Relaxed structures from a DFT study of an adatom of Sc on free-standing monolayer h-BN

They can include metastable forms and reference structures, such as a clean host or a free molecule. Learned potentials proposed many of the starting structures, and made any amorphous part.

A slab (B81N81Sc, charge -1, net moment 2 μB), relaxed in rev-vdW-DF2:
163
Lattice="22.5838 0 0 -11.2919 19.5581 0 0 0 16" pbc="T T F"
N 10.037 1.448 6.748
B 11.293 2.172 6.747
N 8.782 3.622 6.748
N 11.292 3.622 6.742
B 10.037 4.346 6.743
B 12.549 4.345 6.743
N -2.51 5.8 6.75
N 10.037 5.795 6.741
N 12.547 5.795 6.736
N 15.056 5.795 6.739
N 17.565 5.797 6.745
B -3.763 6.52 6.743
B -1.255 6.52 6.749
B 8.782 6.52 6.747
B 11.292 6.52 6.738
B 13.803 6.519 6.736
B 16.312 6.519 6.738
N -3.764 7.971 6.733
N -1.255 7.971 6.74
N 8.782 7.968 6.749
N 11.292 7.968 6.74
N 13.802 7.968 6.732
N 16.311 7.969 6.73
B -5.018 8.693 6.731
B -2.509 8.693 6.736
B 0 8.693 6.745
B 12.547 8.694 6.739
B 15.057 8.693 6.732
N -5.018 10.142 6.729
N -2.509 10.142 6.733
N 0 10.142 6.742
N 12.547 10.141 6.747
N 15.057 10.141 6.733
B -6.273 10.866 6.733
B -3.764 10.866 6.732
B -1.255 10.866 6.738
B 1.254 10.866 6.749
B 13.802 10.867 6.745
N -6.271 12.313 6.737
N -3.763 12.314 6.734
N -1.255 12.314 6.739
N 1.253 12.314 6.749
B -7.527 13.039 6.749
B -5.018 13.039 6.738
B -2.509 13.039 6.738
B 0 13.039 6.746
N -5.016 14.486 6.742
N -2.508 14.486 6.741
N -0.001 14.486 6.747
B -3.764 15.211 6.744
B -1.255 15.211 6.746
N -3.762 16.659 6.749
N -1.255 16.659 6.748
B -2.509 17.384 6.749
B 7.527 -0.001 6.758
B 10.037 -0.001 6.75
B 12.548 -0.001 6.757
N 2.51 1.449 6.832
N 5.019 1.448 6.786
N 7.528 1.448 6.759
N 12.546 1.448 6.753
N 15.055 1.448 6.778
N 17.564 1.449 6.825
B -1.255 2.177 6.827
B 1.248 2.173 6.829
B 3.758 2.169 6.805
B 6.27 2.171 6.771
B 8.781 2.172 6.751
B 13.805 2.171 6.761
B 16.317 2.169 6.794
B 18.826 2.173 6.822
N -1.255 3.631 6.777
N 1.255 3.627 6.79
N 3.764 3.623 6.787
N 6.273 3.622 6.766
N 13.801 3.622 6.751
N 16.311 3.623 6.77
N 18.819 3.627 6.779
B -2.508 4.347 6.77
B -0.001 4.347 6.776
B 2.506 4.345 6.782
B 5.015 4.344 6.772
B 7.526 4.345 6.755
B 15.059 4.344 6.754
B 17.568 4.345 6.766
N 0 5.8 6.757
N 2.509 5.798 6.765
N 5.018 5.795 6.762
N 7.528 5.795 6.751
B 1.254 6.52 6.758
B 3.762 6.519 6.762
B 6.272 6.519 6.756
N 1.254 7.971 6.75
N 3.763 7.969 6.756
N 6.273 7.968 6.755
B 2.509 8.693 6.753
B 5.018 8.693 6.757
B 7.527 8.694 6.756
B 10.037 8.695 6.75
N 2.508 10.142 6.752
N 5.017 10.141 6.759
N 7.527 10.141 6.764
N 10.037 10.141 6.762
B 3.763 10.866 6.758
B 6.273 10.867 6.767
B 8.783 10.87 6.772
B 11.292 10.87 6.764
N 3.762 12.313 6.761
N 6.271 12.313 6.774
N 8.782 12.314 6.79
N 11.293 12.314 6.782
N 13.803 12.313 6.753
B 2.509 13.039 6.757
B 5.018 13.039 6.771
B 7.527 13.042 6.79
B 10.037 13.046 6.805
B 12.547 13.042 6.776
N -7.524 14.485 6.756
N 2.506 14.486 6.758
N 5.014 14.485 6.774
N 7.523 14.484 6.801
N 10.037 14.486 6.835
N 12.551 14.484 6.789
B -8.781 15.212 6.777
B -6.273 15.211 6.753
B 1.254 15.211 6.754
B 3.763 15.211 6.768
B 6.272 15.212 6.791
B 8.78 15.217 6.836
B 11.295 15.218 6.831
N -8.775 16.656 6.783
N -6.269 16.658 6.76
N 1.252 16.659 6.755
N 3.759 16.658 6.77
N 6.265 16.656 6.792
B -10.034 17.383 6.832
B -7.528 17.384 6.779
B -5.019 17.384 6.758
B 0 17.384 6.752
B 2.509 17.384 6.764
B 5.018 17.384 6.787
B 7.524 17.383 6.837
N -7.523 18.831 6.792
N -5.016 18.832 6.764
N -2.509 18.833 6.751
N -0.001 18.833 6.751
N 2.507 18.832 6.764
N 5.014 18.831 6.793
B -8.786 19.553 6.83
B -6.276 19.556 6.782
B 3.766 19.556 6.78
B 6.277 19.553 6.828
N 0 1.462 6.861
N 20.074 1.462 6.859
N 8.771 16.653 6.869
N 11.303 16.654 6.865
N -10.025 18.827 6.863
N 7.516 18.827 6.865
N 10.037 18.834 6.896
B 0.005 0.003 6.978
B 20.069 0.003 6.978
B 10.037 17.379 6.981
Sc 10.04 18.837 9.271
